Relaxed surfaces of Ir2AlO6 (Cmmm)

Miller indices refer to the conventional cell with roughly a = 18.9 Å, b = 6.3 Å, c = 3.1 Å. A slab's termination, or an adsorbate's site, needn't be the most stable one. Unless it was free, the lattice is the bulk crystal's, which may come from another functional.

A (100) slab (8 Al, 16 Ir and 48 O atoms, net moment 1.3 μB), relaxed in r2SCAN:
72
Lattice="6.1477 0 0 0 6.2716 0 0 0 32.5996" pbc="T T F"
O 3.075 0 7.128
O 6.147 0 7.128
Ir 1.537 0 8.296
Ir 4.611 0 8.296
O 1.537 1.985 8.316
O 4.611 1.986 8.314
O 1.537 4.287 8.316
O 4.611 4.286 8.314
Al 3.075 3.136 8.564
Al 6.147 3.136 8.564
O 0 0 9.558
O 3.074 0 9.558
O 0 3.136 10.367
O 3.074 3.136 10.367
Ir 0 0 11.532
Ir 3.074 0 11.532
O 1.537 1.226 11.559
O 4.611 1.226 11.559
Ir 1.537 3.136 11.62
Ir 4.611 3.136 11.621
O 1.537 5.046 11.559
O 4.611 5.045 11.559
O 0 3.136 12.859
O 3.074 3.136 12.859
O 0 0 13.51
O 3.074 0 13.51
Ir 1.537 0 14.741
Ir 4.611 0 14.741
O 1.537 1.941 14.738
O 4.611 1.942 14.74
Al 3.075 3.136 14.744
Al 6.146 3.136 14.744
O 1.537 4.33 14.738
O 4.611 4.33 14.74
O 0 0 15.968
O 3.074 0 15.968
O 0 3.136 16.632
O 3.074 3.136 16.632
Al 3.075 0 17.856
Al 6.146 0 17.856
O 1.537 1.194 17.862
O 4.611 1.194 17.859
Ir 1.537 3.136 17.859
Ir 4.611 3.136 17.858
O 1.537 5.077 17.862
O 4.611 5.078 17.859
O 0 3.136 19.09
O 3.074 3.136 19.09
O 0 0 19.74
O 3.074 0 19.74
Ir 1.537 0 20.979
Ir 4.611 0 20.979
O 1.537 1.91 21.04
O 4.611 1.91 21.041
O 1.537 4.362 21.04
O 4.611 4.362 21.041
Ir 0 3.136 21.067
Ir 3.074 3.136 21.067
O 0 0 22.232
O 3.074 0 22.232
O 0 3.136 23.041
O 3.074 3.136 23.041
Al 3.075 0 24.036
Al 6.147 0 24.036
O 1.537 1.151 24.283
O 4.611 1.15 24.285
Ir 1.537 3.136 24.304
Ir 4.611 3.136 24.304
O 1.537 5.121 24.283
O 4.611 5.121 24.285
O 3.075 3.136 25.472
O 6.147 3.136 25.472

A (311) slab (20 Al, 40 Ir and 120 O atoms, net moment 2.7 μB), relaxed in r2SCAN:
180
Lattice="11.7031 0 0 5.1127 12.3164 0 0 0 26.0099" pbc="T T F"
O 5.72 3.405 7.127
O 14.127 9.561 7.127
O 1.655 0.643 7.224
O 8.445 2.781 7.167
O 3.33 4.791 7.23
O 10.063 6.803 7.222
O 5.151 8.938 7.166
O 11.737 10.949 7.228
O 10.819 1.308 7.301
O 7.522 7.466 7.304
O 12.441 5.37 7.352
O 9.145 11.528 7.353
Ir 6.82 2.098 7.897
Ir 5.051 4.967 7.899
Ir 3.525 8.257 7.896
Ir 13.458 11.125 7.899
Ir 3.321 0.804 7.994
Ir 10.139 2.918 7.956
Ir 11.729 6.962 7.994
Ir 6.845 9.078 7.957
Al 0.177 0.036 8.191
Al 1.889 4.136 8.199
Al 8.588 6.193 8.191
Al 10.298 10.294 8.198
O 6.997 5.273 8.612
O 15.404 11.431 8.612
O 7.936 0.57 8.66
O 5.254 1.178 8.7
O 2.923 2.603 8.723
O 12.028 3.233 8.697
O 9.659 4.682 8.732
O 4.642 6.729 8.66
O 13.663 7.334 8.7
O 11.332 8.761 8.723
O 8.734 9.391 8.697
O 6.364 10.838 8.733
O 10.05 2.199 9.735
O 7.316 2.713 9.687
O 5.026 4.203 9.691
O 6.755 8.356 9.736
O 4.021 8.872 9.687
O 13.432 10.362 9.691
O 3.312 0.119 9.783
O 0.663 0.644 9.813
O 2.379 4.751 9.81
O 11.72 6.276 9.783
O 9.073 6.802 9.812
O 10.786 10.908 9.81
Ir 8.457 1.306 10.439
Ir 6.83 4.418 10.43
Ir 5.16 7.464 10.439
Ir 15.237 10.576 10.43
Ir 5.111 0.342 10.498
Ir 11.855 2.413 10.496
Al 3.474 3.372 10.504
Al 10.155 5.415 10.529
Ir 13.519 6.501 10.499
Ir 8.561 8.57 10.497
Al 11.883 9.53 10.503
Al 6.861 11.573 10.531
O 4.603 2.045 11.249
O 8.635 4.597 11.231
O 6.332 6.089 11.226
O 13.013 8.203 11.25
O 5.34 10.755 11.232
O 14.738 12.247 11.227
O 6.897 0.497 11.257
O 1.945 2.571 11.257
O 11.315 4.095 11.266
O 3.602 6.654 11.258
O 10.354 8.729 11.258
O 8.021 10.254 11.265
O 8.936 2.065 12.225
O 6.625 3.558 12.225
O 3.96 4.095 12.221
O 10.659 6.144 12.239
O 8.366 7.705 12.25
O 5.641 8.223 12.226
O 15.033 9.716 12.226
O 12.369 10.254 12.221
O 7.365 12.302 12.238
O 11.661 1.547 12.25
O 13.313 5.63 12.263
O 10.018 11.788 12.263
Ir 10.088 0.67 13.005
Ir 1.762 1.706 13.002
Al 5.095 2.726 12.99
Ir 8.441 3.749 13.005
Al 11.787 4.773 13.02
Ir 3.417 5.792 13.007
Ir 6.793 6.828 13.005
Ir 10.17 7.865 13.003
Al 13.504 8.884 12.992
Ir 5.146 9.908 13.005
Al 8.491 10.931 13.018
Ir 11.824 11.95 13.007
O 3.568 1.869 13.747
O 11.976 8.027 13.747
O 6.223 1.355 13.771
O 12.922 3.404 13.789
O 10.257 3.941 13.785
O 7.945 5.434 13.785
O 5.22 5.952 13.76
O 14.63 7.513 13.772
O 9.625 9.561 13.788
O 6.961 10.099 13.784
O 16.354 11.592 13.784
O 13.628 12.11 13.76
O 5.566 3.404 14.744
O 13.973 9.561 14.745
O 1.576 0.844 14.752
O 10.55 1.409 14.783
O 8.247 2.902 14.779
O 3.234 4.928 14.753
O 12.278 5.454 14.761
O 9.985 7.002 14.753
O 7.256 7.568 14.783
O 4.951 9.06 14.778
O 11.64 11.086 14.752
O 8.981 11.612 14.76
Ir 3.363 0.998 15.511
Al 6.727 2.084 15.481
Al 13.407 4.127 15.506
Ir 5.026 5.086 15.513
Ir 11.771 7.156 15.512
Al 3.43 8.242 15.479
Al 10.111 10.285 15.507
Ir 13.433 11.245 15.513
Ir 0.018 0.034 15.571
Ir 10.052 3.081 15.579
Ir 8.425 6.193 15.57
Ir 6.757 9.239 15.58
O 7.809 0.696 16.198
O 5.162 1.222 16.226
O 2.799 2.748 16.2
O 4.516 6.855 16.197
O 13.569 7.38 16.227
O 11.208 8.907 16.2
O 11.856 3.296 16.319
O 9.566 4.786 16.323
O 6.832 5.299 16.275
O 8.562 9.453 16.319
O 6.27 10.943 16.323
O 15.239 11.459 16.274
O 3.218 0.165 17.31
O 7.222 2.817 17.278
O 4.853 4.266 17.313
O 2.255 4.896 17.287
O 11.627 6.321 17.309
O 8.945 6.928 17.35
O 3.927 8.977 17.277
O 13.26 10.424 17.313
O 10.662 11.055 17.287
O 0.537 0.77 17.35
O 9.885 2.225 17.398
O 6.59 8.384 17.398
Al 8.293 1.306 17.819
Al 3.289 3.363 17.811
Al 5.001 7.463 17.819
Al 11.696 9.521 17.812
Ir 5.152 0.537 18.016
Ir 13.56 6.695 18.016
Ir 11.831 2.532 18.111
Ir 6.743 4.581 18.054
Ir 10.062 5.401 18.112
Ir 8.536 8.69 18.111
Ir 15.15 10.738 18.053
Ir 6.766 11.559 18.113
O 9.36 0.032 18.705
O 4.44 2.129 18.657
O 6.063 6.191 18.709
O 12.849 8.287 18.657
O 6.818 0.696 18.788
O 1.849 2.707 18.78
O 8.436 4.718 18.843
O 3.524 6.856 18.786
O 10.257 8.867 18.782
O 5.14 10.877 18.844
O 11.161 4.094 18.883
O 7.867 10.254 18.883

A (010) slab (16 Al, 32 Ir and 96 O atoms, net moment 4.1 μB), relaxed in r2SCAN:
144
Lattice="6.1477 0 0 0 18.9033 0 0 0 27.6141" pbc="T T F"
O 1.537 6.101 7.124
O 4.611 6.07 7.123
O 1.537 12.802 7.124
O 4.611 12.833 7.123
O 1.537 9.452 7.733
O 4.611 9.452 7.73
O 0 4.775 8.948
O 3.074 4.775 8.948
Ir 1.537 6.138 8.891
Ir 4.611 6.147 8.884
Ir 3.076 9.452 8.908
Ir 6.146 9.452 8.908
Ir 1.537 12.766 8.891
Ir 4.611 12.756 8.884
O 0 14.128 8.948
O 3.074 14.128 8.948
O 0 1.363 8.969
O 3.074 1.363 8.969
O 3.08 7.436 8.959
O 6.142 7.436 8.959
O 3.08 11.467 8.959
O 6.142 11.467 8.959
O 0 17.54 8.969
O 3.074 17.54 8.969
Ir 1.537 0 9.116
Ir 4.611 0 9.121
Al 0 3.09 9.598
Al 3.074 3.09 9.598
Al 0 15.813 9.598
Al 3.074 15.813 9.598
O 1.537 9.452 10.17
O 4.611 9.452 10.174
O 1.537 3.082 10.417
O 4.611 3.083 10.416
O 1.537 15.822 10.417
O 4.611 15.82 10.416
O 1.537 6.191 10.897
O 4.611 6.19 10.895
O 1.537 12.712 10.897
O 4.611 12.713 10.895
O 1.537 0 11.039
O 4.611 0 11.043
Al 3.076 6.296 12.029
Al 6.146 6.296 12.029
Al 3.076 12.608 12.029
Al 6.146 12.608 12.029
O 3.075 8.195 12.086
O 6.147 8.195 12.086
Ir 1.537 9.452 12.088
Ir 4.611 9.452 12.088
O 3.075 10.708 12.086
O 6.147 10.708 12.086
Ir 0 0 12.311
Ir 3.074 0 12.311
O 3.075 1.95 12.39
O 6.147 1.95 12.39
O 0 4.404 12.354
O 3.074 4.404 12.354
O 0 14.499 12.354
O 3.074 14.499 12.354
O 3.075 16.953 12.39
O 6.147 16.953 12.39
Ir 1.537 3.177 12.458
Ir 4.611 3.176 12.46
Ir 1.537 15.727 12.458
Ir 4.611 15.727 12.46
O 1.537 6.318 13.269
O 4.611 6.317 13.268
O 1.537 12.585 13.269
O 4.611 12.587 13.268
O 1.537 0 13.577
O 4.611 0 13.578
O 1.537 9.452 14.037
O 4.611 9.452 14.036
O 1.537 3.134 14.345
O 4.611 3.135 14.346
O 1.537 15.77 14.345
O 4.611 15.768 14.346
Ir 1.537 6.275 15.156
Ir 4.611 6.275 15.154
O 3.075 7.502 15.224
O 6.147 7.502 15.224
O 3.075 11.402 15.224
O 6.147 11.402 15.224
Ir 1.537 12.628 15.156
Ir 4.611 12.628 15.154
O 0 5.047 15.26
O 3.074 5.047 15.26
Ir 0 9.452 15.303
Ir 3.074 9.452 15.303
O 0 13.856 15.26
O 3.074 13.856 15.26
Ir 1.537 0 15.526
Ir 4.611 0 15.526
O 3.075 1.256 15.528
O 6.147 1.256 15.528
O 3.075 17.647 15.528
O 6.147 17.647 15.528
Al 3.076 3.156 15.585
Al 6.146 3.156 15.585
Al 3.076 15.747 15.585
Al 6.146 15.747 15.585
O 1.537 9.452 16.575
O 4.611 9.452 16.571
O 1.537 3.26 16.718
O 4.611 3.262 16.719
O 1.537 15.643 16.718
O 4.611 15.642 16.719
O 1.537 6.37 17.197
O 4.611 6.368 17.198
O 1.537 12.533 17.197
O 4.611 12.535 17.198
O 1.537 0 17.444
O 4.611 0 17.44
Al 0 6.362 18.016
Al 3.074 6.362 18.016
Al 0 12.542 18.016
Al 3.074 12.542 18.016
Ir 1.537 9.452 18.498
Ir 4.611 9.452 18.493
O 0 8.089 18.645
O 3.074 8.089 18.645
O 0 10.815 18.645
O 3.074 10.815 18.645
Ir 3.076 0 18.706
Ir 6.146 0 18.706
O 3.08 2.015 18.655
O 6.142 2.015 18.655
Ir 1.537 3.314 18.724
Ir 4.611 3.304 18.73
O 0 4.676 18.666
O 3.074 4.676 18.666
O 0 14.227 18.666
O 3.074 14.227 18.666
Ir 1.537 15.589 18.724
Ir 4.611 15.599 18.73
O 3.08 16.888 18.655
O 6.142 16.888 18.655
O 1.537 0 19.881
O 4.611 0 19.884
O 1.537 3.351 20.49
O 4.611 3.382 20.491
O 4.611 15.522 20.491
O 1.537 15.552 20.49

A (511) slab (20 Al, 40 Ir and 120 O atoms, net moment 3 μB), relaxed in r2SCAN:
180
Lattice="11.7031 0 0 0.1315 13.9682 0 0 0 26.1131" pbc="T T F"
O 3.469 4.203 7.236
O 3.535 11.186 7.238
O 4.993 1.709 7.425
O 5.056 8.695 7.426
Ir 3.255 2.381 7.841
Ir 3.319 9.364 7.842
O 7.097 6.751 7.878
O 7.161 13.734 7.879
O 8.498 4.382 8.249
Al 3.272 5.684 8.243
Al 3.338 12.668 8.243
O 1.411 2.852 8.263
O 1.478 9.834 8.264
O 8.564 11.367 8.25
O 2.707 0.456 8.395
O 2.772 7.439 8.395
Ir 6.505 1.436 8.533
Ir 6.572 8.421 8.531
Ir 6.815 5.053 8.625
Ir 6.881 12.036 8.624
O 10.291 2.573 8.841
O 10.355 9.558 8.842
O 4.895 5.711 8.948
O 4.962 12.695 8.946
O 11.666 0.165 8.964
O 11.732 7.151 8.965
O 6.157 3.309 9.256
O 6.224 10.293 9.255
Ir 10.054 0.848 9.43
Ir 10.12 7.833 9.431
O 2.03 5.36 9.459
O 2.096 12.346 9.457
Al 9.767 4.237 9.563
Al 9.832 11.223 9.565
O 8.087 1.445 9.749
O 3.351 2.883 9.694
O 8.152 8.429 9.749
O 3.417 9.87 9.694
Al 1.504 0.109 10.06
O 5.44 1.132 10.146
Ir 1.527 3.537 10.051
O 9.486 6.081 10.052
Al 1.571 7.093 10.062
O 5.505 8.118 10.146
Ir 1.593 10.522 10.053
O 9.551 13.064 10.054
O 11.431 4.287 10.402
O 11.497 11.269 10.404
O 6.785 5.704 10.464
O 6.85 12.688 10.465
O 1.031 1.825 10.776
Ir 4.956 2.912 10.803
Ir 4.976 6.392 10.816
O 1.096 8.809 10.776
Ir 5.022 9.898 10.802
Ir 5.042 13.377 10.816
O 8.732 3.937 10.995
O 8.795 10.92 10.995
O 3.082 0.11 11.179
O 3.147 7.093 11.178
O 10.025 1.452 11.255
O 10.091 8.436 11.255
O 4.436 4.682 11.503
O 4.503 11.668 11.502
Ir 8.23 2.136 11.603
Al 8.303 5.677 11.635
O 0.468 6.706 11.617
Ir 8.295 9.12 11.603
Al 8.368 12.661 11.636
O 0.535 13.689 11.618
O 1.707 4.249 11.903
O 1.774 11.232 11.903
O 6.472 2.872 12.005
O 6.536 9.857 12.006
O 7.712 0.407 12.279
Al 11.653 1.465 12.325
Ir 11.634 4.961 12.271
O 7.777 7.39 12.279
Al 11.719 8.448 12.324
Ir 11.699 11.945 12.271
O 3.787 2.472 12.366
O 3.854 9.458 12.366
O 5.069 0.062 12.681
O 9.85 5.69 12.676
O 5.133 7.047 12.682
O 9.915 12.673 12.677
O 11.12 3.209 12.963
O 11.187 10.194 12.965
Ir 3.262 0.756 13.057
Ir 3.295 4.247 13.057
O 7.172 5.286 13.149
Ir 3.328 7.74 13.057
Ir 3.361 11.233 13.056
O 7.24 12.271 13.15
O 1.456 1.45 13.432
O 8.444 2.807 13.436
O 1.523 8.433 13.431
O 8.509 9.79 13.438
O 2.802 6.022 13.747
O 2.869 13.008 13.747
Al 6.575 0.047 13.788
O 10.516 1.105 13.835
Ir 6.66 3.535 13.842
Al 6.64 7.032 13.789
O 10.582 8.09 13.834
Ir 6.725 10.519 13.843
O 0.12 5.623 14.107
O 0.184 12.608 14.108
O 4.882 4.248 14.21
O 4.949 11.231 14.21
O 6.121 1.791 14.495
Al 9.991 2.819 14.477
Ir 10.064 6.36 14.51
O 6.188 8.774 14.496
Al 10.056 9.803 14.478
Ir 10.129 13.344 14.51
O 2.154 3.812 14.611
O 2.22 10.798 14.61
O 8.203 0.06 14.858
O 3.443 1.402 14.934
O 8.268 7.044 14.858
O 3.509 8.387 14.935
O 9.564 4.559 15.118
O 9.628 11.543 15.118
Ir 1.614 2.103 15.297
Ir 1.634 5.582 15.311
O 5.56 6.671 15.337
Ir 1.68 9.088 15.298
Ir 1.7 12.568 15.31
O 5.626 13.655 15.337
O 11.509 2.792 15.648
O 11.574 9.776 15.649
O 6.862 4.211 15.709
O 6.928 11.193 15.711
O 1.084 0.38 15.967
O 1.151 7.362 15.967
Al 5.02 1.403 16.054
O 8.808 2.416 16.059
Ir 5.063 4.958 16.06
Al 5.085 8.387 16.051
O 8.873 9.399 16.061
Ir 5.13 11.943 16.062
O 10.14 0.067 16.364
O 3.239 5.61 16.419
O 10.207 7.051 16.364
O 3.306 12.597 16.419
Al 8.527 4.257 16.548
Al 8.592 11.243 16.55
Ir 8.174 0.664 16.683
O 4.56 3.134 16.656
Ir 8.239 7.647 16.683
O 4.626 10.12 16.655
O 0.432 5.187 16.858
O 0.499 12.171 16.857
O 6.562 1.347 17.149
O 6.627 8.329 17.148
O 1.694 2.785 17.167
O 1.761 9.769 17.166
O 8.004 5.922 17.271
O 8.068 12.907 17.272
Ir 11.478 3.444 17.489
Ir 11.544 10.427 17.488
Ir 0.019 0.075 17.58
Ir 0.084 7.059 17.582
O 3.817 1.056 17.718
O 3.884 8.041 17.718
O 5.178 5.646 17.849
Al 3.318 2.812 17.87
O 9.795 4.113 17.863
Al 3.384 9.796 17.87
O 9.861 11.098 17.864
O 5.245 12.628 17.851
O 11.198 1.746 18.234
O 11.262 8.729 18.235
Ir 3.337 6.116 18.271
Ir 3.401 13.099 18.272
O 1.601 6.785 18.687
O 1.663 13.771 18.688
O 3.121 4.294 18.875
O 3.188 11.277 18.877

A (621) slab (12 Al, 24 Ir and 72 O atoms, net moment 1.9 μB), relaxed in r2SCAN with the first 45 atoms held:
108
Lattice="8.7823 0 0 2.0642 11.5196 0 0 0 27.3625" pbc="T T F"
O 4.304 0.899 11.658
O 2.065 4.791 11.694
O 8.607 8.641 11.702
Ir 0.988 3.137 11.88
Ir 7.531 7.01 11.903
Ir 5.292 10.784 11.857
O 8.694 1.484 12.067
O 6.455 5.376 12.103
O 4.216 9.153 12.059
O 6.254 2.647 12.584
O 3.992 6.506 12.569
O 10.535 10.334 12.561
Ir 4.303 2.51 12.781
Al 2.065 6.343 12.775
Al 8.608 10.197 12.785
O 2.352 2.373 12.977
O 8.919 6.203 12.998
O 6.679 10.036 12.994
O 8.694 3.535 13.496
O 6.455 7.386 13.503
O 4.216 11.163 13.46
Ir 7.619 1.882 13.681
Ir 5.379 5.755 13.704
Ir 3.14 9.529 13.659
O 6.543 0.23 13.867
O 4.304 4.121 13.903
O 2.064 7.898 13.859
O 4.103 1.392 14.385
O 1.84 5.248 14.369
O 8.383 9.081 14.364
Ir 2.152 1.255 14.582
Al 8.694 5.087 14.578
Al 6.454 8.941 14.588
O 0.201 1.118 14.779
O 6.767 4.95 14.801
O 4.528 8.779 14.793
O 6.543 2.281 15.296
O 4.304 6.131 15.304
O 2.065 9.909 15.26
Ir 5.467 0.627 15.482
Ir 3.228 4.5 15.505
Ir 9.771 8.274 15.46
O 2.151 2.866 15.705
O 8.695 6.643 15.661
O 6.455 10.494 15.669
O 7.636 1.569 6.467
O 8.583 3.454 8.044
Ir 7.618 1.74 8.179
O 9.297 8.113 8.439
O 6.408 0.232 8.455
O 3.769 1.179 9.025
O 1.742 5.201 8.974
Ir 8.646 4.933 9.175
O 0.241 1.021 9.331
O 6.724 4.906 9.38
Al 2.091 1.255 9.599
O 6.494 2.191 9.799
O 4.124 6.197 9.865
Ir 5.318 0.539 9.994
O 1.988 9.843 10.002
Ir 3.138 4.666 10.083
Ir 9.756 8.329 10.057
O 2.098 2.889 10.236
O 8.621 6.61 10.316
O 6.36 10.427 10.295
O 1.754 0.044 10.832
O 8.409 3.926 10.806
Ir 6.465 3.791 10.932
O 6.082 7.67 10.918
Al 10.705 11.404 11.008
O 4.502 3.71 11.149
O 2.268 7.514 11.25
Al 4.259 7.515 11.151
O 8.803 11.334 11.169
O 1.986 0.005 16.138
O 8.431 3.972 16.157
Al 4.314 7.738 16.18
O 6.214 7.766 16.15
Al 6.514 3.952 16.256
Ir 2.11 11.466 16.376
O 2.497 7.485 16.567
O 8.939 11.416 16.604
O 4.686 3.675 16.656
O 4.358 0.946 17.133
O 8.682 8.661 17.09
O 2.154 4.903 17.199
Ir 7.576 6.865 17.21
Ir 0.993 3.241 17.332
Ir 5.413 10.738 17.329
O 6.523 5.378 17.459
O 4.434 8.994 17.545
O 0.365 1.412 17.579
Al 4.244 2.522 17.946
Al 1.862 6.517 17.93
O 10.626 10.364 18.021
Ir 8.609 10.3 18.212
O 8.949 6.336 18.365
O 6.782 10.067 18.415
O 2.565 2.424 18.588
O 8.386 3.412 18.754
O 5.714 2.725 18.898
Ir 3.089 9.219 18.916
O 4.193 11.029 18.924
Al 1.442 1.113 19.062
O 2.651 7.429 19.239
O 6.622 0.305 19.365
Ir 7.375 1.995 19.425
O 8.958 1.308 20.228

A (221) slab (12 Al, 24 Ir and 72 O atoms, net moment 1.5 μB), relaxed in r2SCAN with the first 53 atoms held:
108
Lattice="8.7823 0 0 -2.2394 9.7032 0 0 0 29.0888" pbc="T T F"
O 6.543 5.404 11.407
O 4.08 6.69 11.436
Al 2.151 6.643 11.696
O 0.224 6.568 11.947
O 6.543 7.79 11.961
Ir 1.076 3.356 12.058
O 2.151 8.486 12.123
O 1.951 0.054 12.172
Ir 0 0 12.406
O 4.592 9.649 12.639
O 4.391 1.217 12.689
O 0 1.913 12.849
Ir 5.467 6.347 12.753
O 6.319 3.132 12.864
Al 4.39 3.06 13.117
O 2.464 3.016 13.376
O 0 4.3 13.404
O 4.391 4.907 13.545
Ir 1.076 9.455 13.475
O 1.927 6.19 13.574
Al 0.001 6.147 13.832
O 6.854 6.075 14.086
O 4.391 7.294 14.1
Ir 7.706 2.859 14.197
O 0.001 7.989 14.261
O 6.342 9.261 14.31
Ir 4.391 9.207 14.544
O 2.24 0.721 14.826
O 2.44 9.152 14.778
Ir 3.315 5.851 14.891
O 6.63 1.416 14.989
O 4.167 2.639 15.002
Al 2.24 2.564 15.254
O 0.311 2.517 15.513
O 6.63 3.803 15.543
Ir -1.076 8.958 15.613
O 2.239 4.411 15.683
O -0.224 5.697 15.713
Al 6.629 5.649 15.972
O 4.703 5.575 16.224
O 2.24 6.797 16.237
Ir 5.555 2.363 16.335
O 6.63 7.492 16.4
O 4.19 8.764 16.448
Ir 2.239 8.71 16.682
O 0.288 8.656 16.916
O 0.087 0.224 16.965
Ir 1.163 5.354 17.029
O 4.479 0.92 17.126
O 2.015 2.139 17.14
Al 0.087 2.067 17.394
O 6.942 2.023 17.652
O 4.479 3.306 17.681
O 0.73 6.547 6.912
O 2.074 8.836 7.717
O 6.217 1.08 7.854
Ir 4.35 0.983 8.171
Ir 1.095 7.377 8.341
O 2.39 0.89 8.353
O -0.368 2.539 8.398
O 4.261 2.833 8.544
O 1.863 4.122 8.621
Ir 7.587 1.012 9.117
Al 0.205 4.061 9.149
O 4.201 5.4 9.172
O -0.13 5.853 9.202
O 6.148 7.144 9.412
Ir 3.31 3.893 9.796
O 2.353 7.176 9.814
Al 4.324 7.159 9.754
O -0.062 8.263 9.777
O 4.351 9.035 9.88
O 4.104 0.514 10.033
Ir 2.157 0.493 10.211
O 0.19 0.532 10.448
O 6.494 1.769 10.527
Ir -1.181 6.845 10.562
O 2.17 2.412 10.673
O -0.456 3.675 10.76
O 4.646 3.526 11.21
Al 6.521 3.563 11.188
O 2.178 4.796 11.21
Ir 5.483 0.246 11.314
O 0.11 3.905 17.838
Ir 5.571 8.445 17.813
Al 4.488 5.149 17.904
O 6.378 5.13 17.909
O 2.692 5.037 18.362
O 0.076 6.276 18.43
Ir 3.45 1.862 18.512
O 1.979 8.309 18.621
O 4.587 6.892 18.663
Ir -0.045 8.211 18.83
O -1.872 8.165 19.085
Ir -1.029 4.641 19.203
O 4.416 9.345 19.226
O -0.183 1.516 19.264
Al 6.618 1.558 19.331
O 2.313 0.455 19.38
O 4.858 1.529 19.734
Ir 3.29 7.716 19.835
O 2.476 2.895 19.99
O 6.757 3.31 20.01
Al 2.053 4.735 19.985
O 0.384 4.527 20.473
Ir 1.171 1.569 20.58
O 2.777 6.151 20.782
O 0.72 1.347 22.178

A (310) slab (12 Al, 24 Ir and 72 O atoms, net moment 1.6 μB), relaxed in r2SCAN with the first 54 atoms held:
108
Lattice="6.1477 0 0 0 13.3354 0 0 0 29.4378" pbc="T T F"
O 0 3.128 11.605
O 3.074 3.128 11.605
O 3.075 12.009 11.615
O 6.147 12.009 11.615
O 3.075 7.519 11.659
O 6.147 7.519 11.659
Ir 1.537 2.261 12.468
Ir 4.611 2.261 12.468
Ir 1.537 6.65 12.524
Ir 4.611 6.65 12.524
Ir 1.537 11.123 12.496
Ir 4.611 11.123 12.496
O 3.075 1.392 13.334
O 6.147 1.392 13.334
O 0 5.783 13.388
O 3.074 5.783 13.388
O 3.075 10.237 13.378
O 6.147 10.237 13.378
O 1.537 3.606 13.871
O 4.611 3.609 13.869
O 1.537 8.046 13.876
O 4.611 8.044 13.879
O 1.537 12.471 13.85
O 4.611 12.471 13.851
Ir 0 0 14.719
Ir 3.073 0 14.719
Al 3.075 4.439 14.725
Al 6.146 4.439 14.725
Al 3.075 8.896 14.713
Al 6.146 8.896 14.713
O 1.537 0.865 15.588
O 4.611 0.864 15.587
O 1.537 5.289 15.562
O 4.611 5.291 15.559
O 1.537 9.729 15.567
O 4.611 9.727 15.569
O 3.075 3.098 16.06
O 6.147 3.098 16.06
O 0 7.553 16.05
O 3.074 7.553 16.05
O 3.075 11.944 16.104
O 6.147 11.944 16.104
Ir 1.537 2.212 16.941
Ir 4.611 2.212 16.941
Ir 1.537 6.686 16.913
Ir 4.611 6.685 16.913
Ir 1.537 11.074 16.97
Ir 4.611 11.074 16.969
O 3.075 1.326 17.823
O 6.147 1.326 17.823
O 3.075 5.816 17.779
O 6.147 5.816 17.779
O 0 10.207 17.833
O 3.074 10.207 17.833
O 0 11.925 7.053
O 3.074 11.925 7.053
O 0 6.219 7.281
O 3.074 6.219 7.281
Ir 1.537 11.283 8.016
Ir 4.611 11.281 8.014
Ir 1.537 6.186 8.442
Ir 4.611 6.186 8.441
O 0 10.321 8.844
O 3.074 10.321 8.844
O 1.537 4.316 9.112
O 4.611 4.315 9.111
O 1.537 8.104 9.146
O 4.611 8.104 9.144
O 1.537 12.69 9.346
O 4.611 12.689 9.344
O 0 6.183 9.634
O 3.074 6.183 9.634
Ir 0 8.897 10.191
Ir 3.074 8.897 10.191
Al 3.075 4.547 10.405
Al 6.147 4.547 10.405
Al 3.075 13.306 10.385
Al 6.147 13.306 10.385
O 1.537 0.925 10.971
O 4.611 0.924 10.969
O 1.537 9.756 11.117
O 4.611 9.755 11.117
O 4.611 5.16 11.35
O 1.537 5.159 11.35
O 1.537 3.581 18.287
O 4.611 3.584 18.287
O 1.537 7.949 18.282
O 4.611 7.944 18.289
O 1.537 12.427 18.439
O 4.611 12.426 18.441
Al 0.001 0.019 19.051
Al 3.073 0.019 19.051
Ir 0 4.45 19.186
Ir 3.074 4.45 19.186
Al 0 9.093 19.309
Al 3.074 9.093 19.309
O 1.537 0.648 20.084
O 4.611 0.645 20.084
O 1.537 5.255 20.06
O 4.611 5.254 20.062
O 1.537 9.467 20.094
O 4.611 9.471 20.093
O 3.076 2.995 20.479
O 6.146 2.995 20.479
Ir 1.537 2.09 21.377
Ir 4.611 2.085 21.373
O 3.075 1.518 22.376
O 6.147 1.518 22.376
